Relaxed crystal structures

Li11FeW7O28 (Cm), relaxed in r2SCAN+U:
{"group": "Cm", "cell": {"a": 11.952, "b": 11.93, "c": 8.156, "beta": 90.12}, "sites": [["Li", "2a", 0, 0, 0], ["Li", "4b", 0.0165, 0.2828, 0.4493], ["Li", "4b", 0.1428, 0.1515, 0.1976], ["Li", "4b", 0.2781, 0.2845, 0.4511], ["Li", "4b", 0.3666, 0.3715, 0.7375], ["Li", "4b", 0.4279, 0.1292, 0.7329], ["Fe", "2a", 0.282, 0, 0.9857], ["W", "2a", 0.0031, 0, 0.455], ["W", "2a", 0.2941, 0, 0.4523], ["W", "2a", 0.6471, 0, 0.5961], ["W", "4b", 0.1477, 0.1474, 0.7311], ["W", "4b", 0.3962, 0.2491, 0.0943], ["O", "2a", 0.0359, 0, 0.2416], ["O", "2a", 0.0442, 0, 0.706], ["O", "2a", 0.2635, 0, 0.7137], ["O", "2a", 0.2683, 0, 0.2308], ["O", "2a", 0.5251, 0, 0.7203], ["O", "2a", 0.77, 0, 0.7187], ["O", "4b", 0.0172, 0.2513, 0.2183], ["O", "4b", 0.0314, 0.2379, 0.7176], ["O", "4b", 0.1465, 0.3774, 0.4723], ["O", "4b", 0.1518, 0.1079, 0.4884], ["O", "4b", 0.1569, 0.1121, 0.9514], ["O", "4b", 0.2657, 0.2363, 0.7098], ["O", "4b", 0.276, 0.2505, 0.2189], ["O", "4b", 0.3841, 0.1162, 0.4783], ["O", "4b", 0.3913, 0.1218, 0.9703], ["O", "4b", 0.4009, 0.37, 0.9702], ["O", "4b", 0.4143, 0.3819, 0.4807]]}

Sr2FePdO6 (R-3), relaxed in r2SCAN+U:
{"group": "R-3", "cell": {"a": 5.572, "c": 13.434}, "sites": [["Sr", "6c", 0, 0, 0.2503], ["Fe", "3a", 0, 0, 0], ["Pd", "3b", 0, 0, 0.5], ["O", "18f", 0.0014, 0.4565, 0.7492]]}

Sr2FePdO6 (C2/m), relaxed in r2SCAN+U:
{"group": "C2/m", "cell": {"a": 9.592, "b": 5.525, "c": 5.593, "beta": 125.61}, "sites": [["Sr", "4i", 0.2499, 0, 0.7475], ["Fe", "2a", 0, 0, 0], ["Pd", "2d", 0, 0.5, 0.5], ["O", "4i", 0.2483, 0, 0.1961], ["O", "8j", 0.0284, 0.2487, 0.2772]]}

Ba3Fe2TeO9 (P63mc), relaxed in r2SCAN+U:
{"group": "P6_3mc", "cell": {"a": 5.783, "c": 14.256}, "sites": [["Ba", "2a", 0, 0, 0], ["Ba", "2b", "1/3", "2/3", 0.1522], ["Ba", "2b", "1/3", "2/3", 0.8367], ["Fe", "2a", 0, 0, 0.2383], ["Fe", "2b", "1/3", "2/3", 0.6057], ["Te", "2b", "1/3", "2/3", 0.4072], ["O", "6c", 0.1647, 0.8353, 0.668], ["O", "6c", 0.173, 0.827, 0.3327], ["O", "6c", 0.4844, 0.5156, 0.4927]]}

MgFeTi4O10 (Amm2), relaxed in r2SCAN+U:
{"group": "Amm2", "cell": {"a": 10.076, "b": 3.738, "c": 9.78}, "sites": [["Mg", "2a", 0, 0, 0], ["Fe", "2b", 0.5, 0, 0.3873], ["Ti", "4c", 0.1814, 0, 0.3276], ["Ti", "4c", 0.3149, 0, 0.0607], ["O", "2a", 0, 0, 0.4122], ["O", "2b", 0.5, 0, 0.9891], ["O", "4c", 0.1363, 0, 0.1487], ["O", "4c", 0.1868, 0, 0.8817], ["O", "4c", 0.3074, 0, 0.5085], ["O", "4c", 0.3605, 0, 0.241]]}

Sr2FePdO6 (P21/c), relaxed in r2SCAN+U:
{"group": "P2_1/n", "cell": {"a": 5.57, "b": 5.524, "c": 7.829, "beta": 89.96}, "sites": [["Sr", "4e", 0.9978, 0.0152, 0.2498], ["Fe", "2b", 0.5, 0, 0], ["Pd", "2c", 0, 0.5, 0], ["O", "4e", 0.049, 0.498, 0.2516], ["O", "4e", 0.7277, 0.2697, 0.0258], ["O", "4e", 0.7298, 0.2733, 0.4749]]}

Sr2FeSbO6 (P21/c), relaxed in r2SCAN+U:
{"group": "P2_1/n", "cell": {"a": 5.629, "b": 5.601, "c": 7.914, "beta": 89.99}, "sites": [["Sr", "4e", 0.9976, 0.0092, 0.2502], ["Fe", "2b", 0.5, 0, 0], ["Sb", "2c", 0, 0.5, 0], ["O", "4e", 0.0496, 0.4968, 0.2477], ["O", "4e", 0.7387, 0.266, 0.0258], ["O", "4e", 0.7334, 0.2621, 0.4742]]}

Ba3Fe2TeO9 (P63/mmc), relaxed in r2SCAN+U:
{"group": "P6_3/mmc", "cell": {"a": 5.774, "c": 14.192}, "sites": [["Ba", "2b", 0, 0, 0.25], ["Ba", "4f", "1/3", "2/3", 0.1025], ["Te", "2a", 0, 0, 0], ["Fe", "4f", "1/3", "2/3", 0.8406], ["O", "6h", 0.514, 0.028, 0.25], ["O", "12k", 0.841, 0.682, 0.0783]]}

MgFeTi4O10 (Amm2), relaxed in r2SCAN:
{"group": "Amm2", "cell": {"a": 10.042, "b": 3.74, "c": 9.712}, "sites": [["Mg", "2a", 0, 0, 0], ["Fe", "2b", 0.5, 0, 0.3897], ["Ti", "4c", 0.1818, 0, 0.3286], ["Ti", "4c", 0.3158, 0, 0.0606], ["O", "2a", 0, 0, 0.4132], ["O", "2b", 0.5, 0, 0.9856], ["O", "4c", 0.1366, 0, 0.1498], ["O", "4c", 0.1872, 0, 0.8819], ["O", "4c", 0.3091, 0, 0.5097], ["O", "4c", 0.3629, 0, 0.2427]]}
